Relaxed surfaces of MnV2O5 (Cmcm)

Miller indices refer to the conventional cell with roughly a = 3.7 Å, b = 10.3 Å, c = 11.2 Å. A slab's termination, or an adsorbate's site, needn't be the most stable one. Unless it was free, the lattice is the bulk crystal's, which may come from another functional.

A (011) slab (12 Mn, 60 O and 24 V atoms), relaxed in r2SCAN:
96
Lattice="7.2884 0 0 3.5201 15.1512 0 0 0 27.1071" pbc="T T F"
O 7.213 13.41 7.312
O 3.576 13.559 7.262
O 3.579 10.967 8.585
O 7.227 10.973 8.571
V 7.214 12.759 8.74
V 3.57 12.883 8.684
Mn 5.364 10.292 9.026
O 1.728 5.264 9.075
O 5.519 5.272 9.134
O 5.47 8.253 9.125
O 9.038 8.274 9.133
Mn 9.092 10.312 9.053
V 3.641 4.699 9.348
O 5.427 12.76 9.349
O 9.001 12.743 9.352
V 7.318 4.752 9.51
O 3.616 3.034 9.702
O 7.204 3.129 9.908
V 1.783 6.978 10.126
V 5.431 6.953 10.12
O 3.572 14.289 10.188
O 7.22 14.261 10.177
O 3.595 6.38 10.423
Mn 3.689 1.348 10.62
O 7.258 6.348 10.57
Mn 7.316 1.326 10.659
V 5.399 13.949 10.853
V 9.038 13.934 10.858
O 5.456 10.323 11.064
O 9.037 10.336 11.085
O 1.865 0.715 11.341
O 5.494 0.693 11.361
O 1.8 7.584 12.009
O 5.423 7.577 12.009
O 5.391 13.143 12.277
O 9.047 13.137 12.287
V 5.429 9.508 12.467
V 9.063 9.509 12.481
Mn 3.617 6.917 12.774
Mn 7.256 6.924 12.796
O 3.688 1.91 12.854
O 7.325 1.892 12.868
O 3.68 4.858 12.872
O 7.3 4.85 12.904
O 3.606 9.243 13.109
O 7.244 9.218 13.133
V 1.87 1.29 13.211
V 5.501 1.275 13.229
V 3.671 3.571 13.878
V 7.303 3.556 13.896
O 5.448 10.779 13.974
O 9.086 10.754 13.999
O 1.847 2.954 14.239
O 5.392 15.147 14.203
O 9.012 15.139 14.235
O 5.485 2.936 14.253
Mn 5.436 13.073 14.311
Mn 9.076 13.08 14.333
V 3.629 10.488 14.626
V 7.263 10.489 14.64
O 3.645 6.86 14.82
O 7.302 6.854 14.83
O 3.605 12.413 15.098
O 7.27 12.42 15.098
O 3.679 4.153 15.746
O 7.308 4.131 15.766
O 3.656 9.661 16.022
O 7.237 9.674 16.043
V 3.654 6.063 16.249
V 7.294 6.048 16.255
Mn 1.856 3.52 16.448
Mn 5.483 3.498 16.487
O 5.434 13.649 16.537
O 9.098 13.617 16.684
O 1.832 5.708 16.919
O 5.472 5.736 16.93
V 3.621 13.019 16.981
V 7.262 13.044 16.987
O 1.968 1.717 17.199
O 5.557 1.812 17.405
V 1.855 0.094 17.597
V 5.532 0.146 17.759
O 7.266 7.237 17.758
O 3.691 7.254 17.756
O 3.654 11.723 17.974
O 7.222 11.745 17.982
O 3.676 14.733 18.032
O 7.174 14.725 17.973
Mn 3.6 9.685 18.054
Mn 7.329 9.705 18.081
V 1.834 7.114 18.423
V 5.478 7.238 18.367
O 5.465 9.024 18.536
O 9.113 9.03 18.522
O 1.828 6.438 19.845
O 5.48 6.588 19.795

A (023) slab (16 Mn, 80 O and 32 V atoms, net moment 1.1 μB), relaxed in r2SCAN with the first 52 atoms held:
128
Lattice="7.2884 0 0 1.6359 18.9651 0 0 0 28.3644" pbc="T T F"
O 3.489 18.96 11.631
O 7.133 18.96 11.631
V 1.784 6.402 11.756
V 5.428 6.402 11.756
O 3.606 5.734 11.954
O 7.25 5.734 11.954
O 3.491 16.067 12.046
O 7.135 16.067 12.046
O 1.721 12.153 12.088
O 5.366 12.153 12.088
O 1.789 9.514 13.306
O 5.434 9.514 13.306
O 3.559 13.427 13.264
O 7.203 13.427 13.264
O 3.683 0.882 13.397
O 7.327 0.882 13.397
V 1.861 0.214 13.596
V 5.505 0.214 13.596
O 1.791 6.621 13.721
O 5.436 6.621 13.721
V 1.736 13.036 13.84
V 5.381 13.036 13.84
Mn 3.548 15.663 14.043
Mn 7.192 15.663 14.043
O 3.674 3.775 14.102
O 7.318 3.775 14.102
Mn 3.617 5.801 14.321
Mn 7.261 5.801 14.321
O 3.491 17.69 14.262
O 7.135 17.69 14.262
V 1.784 8.428 14.524
V 5.428 8.428 14.524
O 1.729 14.843 14.644
O 5.373 14.843 14.644
V 3.668 2.285 14.769
V 7.312 2.285 14.769
O 1.846 1.617 14.967
O 5.49 1.617 14.967
O 3.606 8.037 15.101
O 7.25 8.037 15.101
O 1.731 11.951 15.059
O 5.375 11.951 15.059
O 3.674 5.397 16.319
O 7.318 5.397 16.319
O 1.799 9.311 16.277
O 5.443 9.311 16.277
O 3.559 15.73 16.41
O 7.203 15.73 16.41
V 1.736 15.063 16.609
V 5.381 15.063 16.609
O 3.676 2.505 16.734
O 7.32 2.505 16.734
O 5.323 17.643 7.252
O 1.679 17.655 7.25
O 1.69 14.834 7.934
O 5.335 14.832 7.939
Mn 3.51 14.291 8.426
Mn 7.16 14.291 8.427
V 5.316 16.647 8.469
V 1.671 16.656 8.465
O 3.494 16.351 9.099
O 7.138 16.351 9.099
O 3.543 13.328 10.133
O 7.186 13.327 10.133
O 5.323 17.646 10.237
O 1.679 17.656 10.237
O 1.736 4.916 10.396
O 5.493 4.929 10.416
V 3.629 4.323 10.545
O 3.613 2.621 10.561
O 7.225 2.677 10.643
V 7.28 4.357 10.624
V 3.5 17.171 10.831
V 7.145 17.171 10.831
O 1.778 7.861 11.024
O 5.421 7.864 11.029
O 3.558 10.608 10.992
O 7.204 10.607 10.993
Mn 3.676 0.768 11.059
Mn 7.318 0.77 11.082
Mn 1.739 9.894 11.333
Mn 5.382 9.893 11.332
V 3.547 12.397 11.499
V 7.191 12.396 11.5
V 3.624 8.929 16.845
V 7.265 8.925 16.847
Mn 1.79 11.54 17.049
Mn 5.437 11.543 17.049
Mn 1.854 1.727 17.283
Mn 5.496 1.725 17.296
O 1.735 13.582 17.287
O 5.383 13.58 17.286
V 3.665 4.304 17.541
V 7.307 4.303 17.539
O 3.616 10.721 17.687
O 7.261 10.717 17.689
O 3.584 18.788 17.732
V 3.528 17.106 17.75
V 7.18 17.138 17.827
O 7.196 18.843 17.812
O 5.318 16.544 17.931
O 3.632 7.833 18.047
O 1.782 16.556 17.952
O 1.84 3.836 18.131
O 5.486 3.857 18.144
O 7.252 7.832 18.052
O 3.693 5.128 19.278
O 7.28 5.131 19.273
O 1.803 11.595 19.408
O 5.45 11.603 19.405
V 3.63 10.918 19.661
V 7.27 10.911 19.664
V 1.843 4.866 19.887
V 5.485 4.985 19.863
Mn 3.611 7.448 20.033
Mn 7.338 7.435 20.039
O 1.779 14.373 20.283
O 5.436 14.378 20.293
O 1.837 6.689 20.395
O 5.471 6.693 20.395
O 3.639 9.442 20.367
O 7.262 9.434 20.368
V 1.76 12.893 20.815
V 5.408 12.895 20.817
O 1.832 3.897 21.128
O 5.492 4.045 21.121
O 3.594 12.267 21.107
O 7.239 12.26 21.11

A (110) slab (8 Mn, 40 O and 16 V atoms), relaxed in r2SCAN:
64
Lattice="5.4381 0 0 0 11.2012 0 0 0 26.8665" pbc="T T F"
O 3.877 2.8 7.242
O 3.426 6.338 7.566
O 3.426 10.463 7.566
V 3.109 1.114 7.761
V 3.109 4.487 7.761
Mn 2.213 8.401 8.017
O 1.576 1.407 8.261
O 1.576 4.193 8.261
O 0.729 7.044 8.322
O 0.729 9.758 8.322
Mn 0.133 2.8 8.648
V 4.692 6.656 8.937
V 4.692 10.146 8.937
O 4.351 0.91 9.161
O 4.351 4.69 9.161
O 3.805 8.401 9.28
O 5.345 2.8 10.744
O 4.758 6.438 10.913
O 4.758 10.364 10.913
V 4.427 1.088 11.097
V 4.427 4.512 11.097
Mn 3.515 8.401 11.357
O 2.946 1.422 11.694
O 2.946 4.179 11.694
O 2.062 7.028 11.8
O 2.062 9.774 11.8
Mn 1.502 2.8 12.09
V 0.578 6.683 12.385
V 0.578 10.119 12.385
O 0.259 0.85 12.539
O 0.259 4.751 12.539
O 5.102 8.401 12.715
O 1.214 2.8 14.153
O 0.618 6.451 14.329
O 0.618 10.351 14.329
V 0.299 1.082 14.483
V 0.299 4.518 14.483
Mn 4.813 8.401 14.778
O 4.253 1.428 15.068
O 4.253 4.173 15.068
O 3.369 7.022 15.176
O 3.369 9.779 15.176
Mn 2.801 2.8 15.511
V 1.888 6.689 15.772
V 1.888 10.113 15.772
O 1.558 0.837 15.955
O 1.558 4.764 15.955
O 0.969 8.401 16.125
O 2.51 2.8 17.587
O 1.963 6.512 17.709
O 1.963 10.29 17.709
V 1.623 1.055 17.931
V 1.623 4.545 17.931
Mn 0.74 8.401 18.219
O 0.147 1.443 18.545
O 0.147 4.157 18.545
O 4.739 7.007 18.612
O 4.739 9.795 18.612
Mn 4.102 2.8 18.852
V 3.203 6.716 19.109
V 3.203 10.085 19.109
O 2.888 0.737 19.301
O 2.888 4.863 19.301
O 2.437 8.401 19.629

A (100) slab (24 Mn, 120 O and 48 V atoms), relaxed in r2SCAN:
192
Lattice="11.2012 0 0 0 20.4067 0 0 0 23.7174" pbc="T T F"
O 8.401 2.905 7.162
O 2.8 7.329 7.161
O 8.401 13.109 7.162
O 2.8 17.532 7.161
O 7.036 0.41 7.327
O 9.766 0.41 7.327
O 6.368 7.879 7.316
O 10.434 7.879 7.316
O 1.441 9.812 7.29
O 4.16 9.812 7.29
O 7.036 10.613 7.327
O 9.766 10.613 7.327
O 6.368 18.082 7.316
O 10.434 18.082 7.316
O 1.441 20.015 7.29
O 4.16 20.015 7.29
Mn 2.8 1.148 7.385
V 6.734 2.019 7.411
V 10.068 2.019 7.411
O 0.753 2.351 7.358
O 4.848 2.351 7.358
V 1.119 8.211 7.406
V 4.482 8.211 7.406
Mn 8.401 9.064 7.369
Mn 2.8 11.352 7.385
V 6.734 12.222 7.411
V 10.068 12.222 7.411
O 0.753 12.555 7.358
O 4.848 12.555 7.358
V 1.119 18.414 7.406
V 4.482 18.414 7.406
Mn 8.401 19.268 7.369
O 1.409 4.699 9.007
O 4.191 4.699 9.007
O 7.014 5.579 9.032
O 9.787 5.579 9.032
O 1.409 14.902 9.007
O 4.191 14.902 9.007
O 7.014 15.783 9.032
O 9.787 15.783 9.032
O 2.8 2.162 9.122
O 6.522 2.719 9.146
O 10.279 2.719 9.146
V 1.044 3.097 9.07
V 4.556 3.097 9.07
Mn 8.401 4.096 9.078
Mn 2.8 6.183 9.071
V 6.64 7.179 9.055
V 10.161 7.179 9.055
O 8.401 8.109 9.132
O 2.8 12.365 9.122
O 6.522 12.922 9.146
O 10.279 12.922 9.146
V 1.044 13.3 9.07
V 4.556 13.3 9.07
Mn 8.401 14.299 9.078
Mn 2.8 16.386 9.071
V 6.64 17.382 9.055
V 10.161 17.382 9.055
O 8.401 18.312 9.132
O 0.919 7.557 9.157
O 4.681 7.557 9.157
O 0.919 17.76 9.157
O 4.681 17.76 9.157
Mn 2.8 1.114 10.929
O 0.829 2.449 10.925
O 4.772 2.449 10.925
O 6.428 7.85 10.907
O 10.374 7.85 10.907
Mn 8.401 9.182 10.919
Mn 2.8 11.317 10.929
O 0.829 12.652 10.925
O 4.772 12.652 10.925
O 6.428 18.053 10.907
O 10.374 18.053 10.907
Mn 8.401 19.385 10.919
O 7.033 0.497 11.003
O 9.769 0.497 11.003
V 6.698 2.094 10.987
V 10.104 2.094 10.987
O 8.401 3.096 10.969
O 2.8 7.205 10.973
V 1.096 8.202 10.992
V 4.505 8.202 10.992
O 1.431 9.8 10.971
O 4.17 9.8 10.971
O 7.033 10.7 11.003
O 9.769 10.7 11.003
V 6.698 12.298 10.987
V 10.104 12.298 10.987
O 8.401 13.299 10.969
O 2.8 17.409 10.974
V 1.096 18.405 10.992
V 4.505 18.405 10.992
O 1.431 20.003 10.971
O 4.17 20.003 10.971
O 2.8 2.116 12.748
V 1.097 3.118 12.73
V 4.503 3.118 12.73
O 1.432 4.716 12.714
O 4.168 4.716 12.714
O 7.032 5.616 12.747
O 9.77 5.616 12.747
V 6.696 7.214 12.725
V 10.106 7.214 12.725
O 8.401 8.21 12.744
O 2.8 12.32 12.748
V 1.097 13.322 12.73
V 4.503 13.322 12.73
O 1.432 14.919 12.714
O 4.168 14.919 12.714
O 7.031 15.819 12.747
O 9.77 15.819 12.747
V 6.696 17.417 12.725
V 10.106 17.417 12.725
O 8.401 18.414 12.744
O 6.429 2.764 12.792
O 10.373 2.764 12.792
Mn 8.401 4.098 12.788
Mn 2.8 6.234 12.798
O 0.827 7.566 12.811
O 4.773 7.566 12.811
O 6.429 12.967 12.792
O 10.372 12.967 12.792
Mn 8.401 14.302 12.788
Mn 2.8 16.437 12.798
O 0.827 17.769 12.811
O 4.773 17.769 12.811
Mn 2.8 1.117 14.64
V 6.645 2.116 14.647
V 10.157 2.116 14.647
O 0.922 2.493 14.571
O 4.679 2.493 14.571
O 8.401 3.051 14.596
O 2.8 7.307 14.586
O 6.52 7.859 14.56
O 10.282 7.859 14.56
Mn 8.401 9.233 14.646
Mn 2.8 11.32 14.64
V 6.645 12.319 14.647
V 10.157 12.319 14.647
O 0.922 12.697 14.571
O 4.679 12.697 14.571
O 8.401 13.254 14.596
O 2.8 17.51 14.586
O 6.52 18.062 14.56
O 10.282 18.062 14.56
Mn 8.401 19.436 14.646
O 7.01 0.514 14.71
O 9.792 0.514 14.71
V 1.04 8.237 14.662
V 4.561 8.237 14.662
O 1.414 9.837 14.685
O 4.187 9.837 14.685
O 7.01 10.717 14.71
O 9.792 10.717 14.71
V 1.04 18.44 14.662
V 4.561 18.44 14.662
O 1.414 20.04 14.685
O 4.187 20.04 14.685
V 1.133 3.193 16.306
V 4.467 3.193 16.306
Mn 8.401 4.064 16.332
Mn 2.8 6.351 16.349
V 6.72 7.205 16.312
V 10.082 7.205 16.312
V 1.133 13.397 16.306
V 4.467 13.397 16.306
Mn 8.401 14.268 16.332
Mn 2.8 16.555 16.349
V 6.72 17.408 16.312
V 10.082 17.408 16.312
O 6.353 2.861 16.359
O 10.448 2.861 16.359
O 1.435 4.803 16.39
O 4.166 4.803 16.39
O 7.041 5.604 16.427
O 9.761 5.604 16.427
O 0.767 7.537 16.401
O 4.833 7.537 16.401
O 6.353 13.065 16.359
O 10.448 13.065 16.359
O 1.435 15.006 16.39
O 4.166 15.006 16.39
O 7.041 15.807 16.427
O 9.761 15.807 16.427
O 0.767 17.741 16.401
O 4.833 17.741 16.401
O 2.8 2.307 16.556
O 8.401 8.087 16.556
O 2.8 12.511 16.556
O 8.401 18.29 16.556
